Relaxed surfaces of NbW4 (I4/m)

Miller indices refer to the conventional cell with roughly a = 7.1 Å, c = 3.2 Å. A slab's termination, or an adsorbate's site, needn't be the most stable one. Unless it was free, the lattice is the bulk crystal's, which may come from another functional.

A (121) slab (4 Nb and 16 W atoms), relaxed in RPBE:
20
Lattice="5.3408 0 0 1.4504 6.8613 0 0 0 21.6263" pbc="T T F"
Nb 4.857 2.745 7.352
W 2.403 1.371 7.507
W 1.983 4.124 7.492
W 4.335 5.535 7.49
W 1.459 6.837 7.5
W 3.884 0.715 9.661
W 0.976 2.051 9.673
W 3.388 3.423 9.669
Nb 5.818 4.796 9.668
W 2.919 6.185 9.674
Nb 0.006 0.012 11.958
W 2.436 1.385 11.957
W 4.848 2.756 11.953
W 1.94 4.093 11.966
W 4.355 5.484 11.952
W 3.841 0.683 14.134
W 3.421 3.437 14.12
W 5.816 4.832 14.126
W 2.94 6.134 14.136
Nb 0.967 2.063 14.275

A (121) slab with C added as an adsorbate (1 C, 8 Nb and 32 W atoms), relaxed in RPBE with the first 20 atoms held:
41
Lattice="-3.8903 6.8613 0 -6.7912 -6.8613 0 0 0 21.6263" pbc="T T F"
Nb -7.275 -4.117 6.102
Nb -5.824 2.745 6.102
W -4.808 -2.737 6.242
W -7.797 -1.327 6.24
W -2.456 -1.327 6.24
W -5.333 -0.025 6.25
W -3.358 4.124 6.242
W -3.882 6.837 6.25
W -8.278 1.371 6.257
W -2.937 1.371 6.257
W -5.815 -4.81 8.423
W -3.403 -3.438 8.419
Nb -6.314 -2.066 8.418
W -9.213 -0.676 8.424
W -3.872 -0.676 8.424
W -6.798 0.715 8.411
W -1.457 0.715 8.411
W -4.364 2.051 8.423
W -1.953 3.423 8.419
Nb -4.863 4.796 8.418
Nb -6.786 -6.851 10.703
W -7.284 -4.089 10.707
W -4.844 -2.751 10.728
W -7.786 -1.368 10.714
W -2.392 -1.39 10.658
W -8.286 1.401 10.663
W -2.897 1.376 10.718
W -5.839 2.74 10.714
W -3.393 4.073 10.719
Nb -5.336 0.015 10.76
W -8.713 -3.421 12.898
W -6.326 -1.967 12.873
W -9.277 -0.774 12.9
W -3.57 -0.819 12.915
W -1.425 0.726 12.895
W -7.133 0.803 12.928
W -7.261 3.432 12.858
W -4.821 4.803 12.898
Nb -4.393 1.998 13.023
Nb -5.882 -4.771 13.059
C -5.371 -0.049 13.324

A (121) slab with C added as an adsorbate (1 C, 8 Nb and 32 W atoms), relaxed in RPBE with the first 20 atoms held:
41
Lattice="-3.8903 6.8613 0 -6.7912 -6.8613 0 0 0 21.6263" pbc="T T F"
Nb -7.275 -4.117 6.102
Nb -5.824 2.745 6.102
W -4.808 -2.737 6.242
W -7.797 -1.327 6.24
W -2.456 -1.327 6.24
W -5.333 -0.025 6.25
W -3.358 4.124 6.242
W -3.882 6.837 6.25
W -8.278 1.371 6.257
W -2.937 1.371 6.257
W -5.815 -4.81 8.423
W -3.403 -3.438 8.419
Nb -6.314 -2.066 8.418
W -9.213 -0.676 8.424
W -3.872 -0.676 8.424
W -6.798 0.715 8.411
W -1.457 0.715 8.411
W -4.364 2.051 8.423
W -1.953 3.423 8.419
Nb -4.863 4.796 8.418
Nb -6.794 -6.828 10.709
W -7.289 -4.09 10.72
W -4.845 -2.776 10.741
W -7.819 -1.365 10.661
W -2.43 -1.393 10.715
Nb -5.343 -0.01 10.724
W -8.239 1.403 10.72
W -2.902 1.367 10.71
W -5.788 2.736 10.662
W -3.399 4.094 10.714
W -6.621 -1.917 12.918
W -3.84 -0.797 12.883
W -9.253 -0.702 12.907
W -6.85 0.69 12.88
W -1.494 0.679 12.905
W -6.963 3.311 12.912
W -1.991 3.404 12.887
W -4.796 4.867 12.892
Nb -5.807 -4.726 13.024
Nb -4.318 2.03 13.055
C -4.829 -2.692 13.321

A (121) slab with O added as an adsorbate (8 Nb, 1 O and 32 W atoms), relaxed in RPBE with the first 20 atoms held:
41
Lattice="-3.8903 6.8613 0 -6.7912 -6.8613 0 0 0 21.6263" pbc="T T F"
Nb -7.275 -4.117 6.102
Nb -5.824 2.745 6.102
W -4.808 -2.737 6.242
W -7.797 -1.327 6.24
W -2.456 -1.327 6.24
W -5.333 -0.025 6.25
W -3.358 4.124 6.242
W -3.882 6.837 6.25
W -8.278 1.371 6.257
W -2.937 1.371 6.257
W -5.815 -4.81 8.423
W -3.403 -3.438 8.419
Nb -6.314 -2.066 8.418
W -9.213 -0.676 8.424
W -3.872 -0.676 8.424
W -6.798 0.715 8.411
W -1.457 0.715 8.411
W -4.364 2.051 8.423
W -1.953 3.423 8.419
Nb -4.863 4.796 8.418
Nb -6.789 -6.853 10.709
W -7.282 -4.114 10.697
W -4.855 -2.766 10.723
W -7.771 -1.377 10.705
W -2.44 -1.376 10.692
Nb -5.337 0.009 10.697
W -8.244 1.383 10.719
W -2.909 1.382 10.704
W -5.835 2.758 10.71
W -3.4 4.088 10.704
W -8.705 -3.451 12.868
W -3.363 -3.352 12.903
W -6.327 -2.015 12.862
W -9.237 -0.804 12.865
W -3.877 -0.717 12.882
W -6.865 0.694 12.939
W -1.511 0.677 12.885
W -4.884 4.825 12.876
Nb -4.37 2.076 12.998
Nb -5.816 -4.813 13.066
O -7.895 2.012 14.155

A (121) slab with O added as an adsorbate (8 Nb, 1 O and 32 W atoms), relaxed in RPBE with the first 20 atoms held:
41
Lattice="-3.8903 6.8613 0 -6.7912 -6.8613 0 0 0 21.6263" pbc="T T F"
Nb -7.275 -4.117 6.102
Nb -5.824 2.745 6.102
W -4.808 -2.737 6.242
W -7.797 -1.327 6.24
W -2.456 -1.327 6.24
W -5.333 -0.025 6.25
W -3.358 4.124 6.242
W -3.882 6.837 6.25
W -8.278 1.371 6.257
W -2.937 1.371 6.257
W -5.815 -4.81 8.423
W -3.403 -3.438 8.419
Nb -6.314 -2.066 8.418
W -9.213 -0.676 8.424
W -3.872 -0.676 8.424
W -6.798 0.715 8.411
W -1.457 0.715 8.411
W -4.364 2.051 8.423
W -1.953 3.423 8.419
Nb -4.863 4.796 8.418
Nb -6.786 -6.848 10.705
W -7.282 -4.103 10.7
W -4.847 -2.76 10.72
W -7.775 -1.373 10.705
W -2.427 -1.377 10.686
Nb -5.335 0.014 10.711
W -8.252 1.393 10.691
W -2.906 1.382 10.716
W -5.84 2.753 10.711
W -3.401 4.092 10.71
W -8.708 -3.418 12.866
W -6.336 -2.062 12.903
W -9.187 -0.733 12.868
W -3.848 -0.703 12.931
W -6.833 0.674 12.929
W -1.511 0.686 12.884
W -7.258 3.427 12.855
W -4.885 4.84 12.868
Nb -5.805 -4.793 13.008
Nb -4.353 2.136 13.033
O -5.541 -0.471 14.097

A (310) slab (4 Nb and 16 W atoms), relaxed in RPBE:
20
Lattice="3.2138 0 0 1.6069 11.3889 0 0 0 21.6502" pbc="T T F"
Nb 3.214 2.27 7.375
W 1.607 4.594 7.517
W 3.214 6.853 7.508
W 1.607 9.112 7.48
W 3.214 11.332 7.522
W 3.214 4.546 9.647
W 3.214 0.025 9.695
W 1.607 2.265 9.667
W 1.607 6.826 9.688
Nb 3.214 9.113 9.709
Nb 1.607 4.553 11.941
W 1.607 0.013 11.983
W 3.214 2.253 11.955
W 3.214 6.841 11.962
W 1.607 9.12 12.003
W 1.607 2.335 14.128
W 1.607 6.813 14.142
W 3.214 9.072 14.133
W 3.214 4.555 14.17
Nb 3.214 0.008 14.275

A (310) slab with C added as an adsorbate (1 C, 8 Nb and 32 W atoms), relaxed in RPBE with the first 20 atoms held:
41
Lattice="6.4276 0 0 1.6069 11.3889 0 0 0 21.6502" pbc="T T F"
Nb 3.214 2.27 6.125
Nb 6.428 2.27 6.125
W 1.607 9.112 6.23
W 4.821 9.112 6.23
W 1.607 4.594 6.267
W 4.821 4.594 6.267
W 3.214 6.853 6.258
W 6.428 6.853 6.258
W 3.214 11.332 6.272
W 6.428 11.332 6.272
W 3.214 0.025 8.445
W 6.428 0.025 8.445
W 1.607 2.265 8.417
W 4.821 2.265 8.417
W 3.214 4.546 8.397
W 6.428 4.546 8.397
W 1.607 6.826 8.438
W 4.821 6.826 8.438
Nb 3.214 9.113 8.459
Nb 6.428 9.113 8.459
W 1.605 0.008 10.747
W 4.821 0.008 10.747
W 6.427 2.239 10.721
W 3.214 2.253 10.711
Nb 4.821 4.545 10.697
Nb 1.607 4.563 10.708
W 3.212 6.846 10.733
W 6.429 6.844 10.733
W 1.607 9.118 10.732
W 4.821 9.126 10.672
W 1.592 2.335 12.895
W 4.836 2.34 12.909
W 3.198 4.537 12.938
W 6.442 4.535 12.924
W 4.822 6.784 12.878
W 3.264 9.068 12.894
W 6.377 9.075 12.894
Nb 3.213 0.054 13.015
W 1.604 6.841 12.994
Nb 1.607 11.342 13.106
C 1.607 8.906 14.019

A (310) slab with C added as an adsorbate (1 C, 8 Nb and 32 W atoms), relaxed in RPBE with the first 20 atoms held:
41
Lattice="6.4276 0 0 1.6069 11.3889 0 0 0 21.6502" pbc="T T F"
Nb 3.214 2.27 6.125
Nb 6.428 2.27 6.125
W 1.607 9.112 6.23
W 4.821 9.112 6.23
W 1.607 4.594 6.267
W 4.821 4.594 6.267
W 3.214 6.853 6.258
W 6.428 6.853 6.258
W 3.214 11.332 6.272
W 6.428 11.332 6.272
W 3.214 0.025 8.445
W 6.428 0.025 8.445
W 1.607 2.265 8.417
W 4.821 2.265 8.417
W 3.214 4.546 8.397
W 6.428 4.546 8.397
W 1.607 6.826 8.438
W 4.821 6.826 8.438
Nb 3.214 9.113 8.459
Nb 6.428 9.113 8.459
W 6.428 2.249 10.625
W 1.61 0.014 10.748
W 4.819 0.014 10.748
W 3.214 2.251 10.684
Nb 1.61 4.555 10.716
Nb 4.816 4.557 10.716
W 3.212 6.835 10.727
W 6.428 6.85 10.715
W 1.606 9.114 10.761
W 4.822 9.131 10.77
W 1.545 2.325 12.887
W 4.882 2.319 12.886
W 6.426 4.604 12.901
W 1.621 6.833 12.924
W 4.805 6.834 12.91
W 3.229 9.063 12.899
W 6.412 9.053 12.911
W 3.215 4.541 13.025
Nb 1.607 11.351 13.022
Nb 3.214 0.062 13.105
C 3.213 2.457 13.995

A (310) slab with C added as an adsorbate (1 C, 8 Nb and 32 W atoms), relaxed in RPBE with the first 20 atoms held:
41
Lattice="6.4276 0 0 1.6069 11.3889 0 0 0 21.6502" pbc="T T F"
Nb 3.214 2.27 6.125
Nb 6.428 2.27 6.125
W 1.607 9.112 6.23
W 4.821 9.112 6.23
W 1.607 4.594 6.267
W 4.821 4.594 6.267
W 3.214 6.853 6.258
W 6.428 6.853 6.258
W 3.214 11.332 6.272
W 6.428 11.332 6.272
W 3.214 0.025 8.445
W 6.428 0.025 8.445
W 1.607 2.265 8.417
W 4.821 2.265 8.417
W 3.214 4.546 8.397
W 6.428 4.546 8.397
W 1.607 6.826 8.438
W 4.821 6.826 8.438
Nb 3.214 9.113 8.459
Nb 6.428 9.113 8.459
Nb 4.82 4.552 10.62
W 1.608 0.016 10.745
W 3.213 2.246 10.724
W 6.43 2.247 10.721
Nb 1.607 4.554 10.738
W 3.209 6.847 10.732
W 6.43 6.847 10.733
W 4.821 9.146 10.749
W 6.427 11.381 10.729
W 1.606 9.121 10.762
W 4.82 2.194 12.868
W 1.608 2.398 12.899
W 1.609 6.774 12.927
W 4.817 6.963 12.894
W 3.183 9.099 12.9
W 6.462 9.09 12.913
W 3.518 4.56 12.965
W 6.126 4.569 12.962
Nb 1.63 11.38 13.041
Nb 4.796 11.37 13.061
C 1.608 4.575 13.406

A (310) slab with O added as an adsorbate (8 Nb, 1 O and 32 W atoms), relaxed in RPBE with the first 20 atoms held:
41
Lattice="6.4276 0 0 1.6069 11.3889 0 0 0 21.6502" pbc="T T F"
Nb 3.214 2.27 6.125
Nb 6.428 2.27 6.125
W 1.607 9.112 6.23
W 4.821 9.112 6.23
W 1.607 4.594 6.267
W 4.821 4.594 6.267
W 3.214 6.853 6.258
W 6.428 6.853 6.258
W 3.214 11.332 6.272
W 6.428 11.332 6.272
W 3.214 0.025 8.445
W 6.428 0.025 8.445
W 1.607 2.265 8.417
W 4.821 2.265 8.417
W 3.214 4.546 8.397
W 6.428 4.546 8.397
W 1.607 6.826 8.438
W 4.821 6.826 8.438
Nb 3.214 9.113 8.459
Nb 6.428 9.113 8.459
W 3.213 2.245 10.719
W 6.429 2.247 10.721
Nb 1.607 4.556 10.69
Nb 4.82 4.556 10.688
W 3.211 6.839 10.711
W 6.429 6.837 10.705
W 3.214 11.382 10.728
W 4.82 0.009 10.758
W 1.614 9.116 10.766
W 4.814 9.116 10.767
W 1.607 2.342 12.852
W 4.822 2.382 12.935
W 3.217 4.563 12.919
W 6.423 4.56 12.914
W 1.611 6.806 12.911
W 4.814 6.797 12.904
W 3.215 9.045 12.905
W 6.428 8.982 12.874
Nb 3.227 0.005 13.073
Nb 6.412 0.004 13.077
O 4.818 0.776 14.207

A (310) slab with O added as an adsorbate (8 Nb, 1 O and 32 W atoms), relaxed in RPBE with the first 20 atoms held:
41
Lattice="6.4276 0 0 1.6069 11.3889 0 0 0 21.6502" pbc="T T F"
Nb 3.214 2.27 6.125
Nb 6.428 2.27 6.125
W 1.607 9.112 6.23
W 4.821 9.112 6.23
W 1.607 4.594 6.267
W 4.821 4.594 6.267
W 3.214 6.853 6.258
W 6.428 6.853 6.258
W 3.214 11.332 6.272
W 6.428 11.332 6.272
W 3.214 0.025 8.445
W 6.428 0.025 8.445
W 1.607 2.265 8.417
W 4.821 2.265 8.417
W 3.214 4.546 8.397
W 6.428 4.546 8.397
W 1.607 6.826 8.438
W 4.821 6.826 8.438
Nb 3.214 9.113 8.459
Nb 6.428 9.113 8.459
W 1.609 0.009 10.741
W 4.819 0.005 10.74
W 3.215 2.256 10.7
W 6.426 2.253 10.702
Nb 1.607 4.55 10.689
Nb 4.82 4.554 10.693
W 3.218 6.845 10.726
W 6.423 6.844 10.727
W 4.82 9.107 10.746
W 1.606 9.114 10.772
W 1.608 2.344 12.887
W 4.824 2.345 12.89
W 3.219 4.53 12.927
W 6.422 4.529 12.922
W 1.61 6.715 12.889
W 4.82 6.831 12.911
Nb 3.212 0.026 12.976
Nb 6.43 0.05 13.046
W 3.2 9.046 12.955
W 6.437 9.049 12.955
O 1.602 9.642 14.152
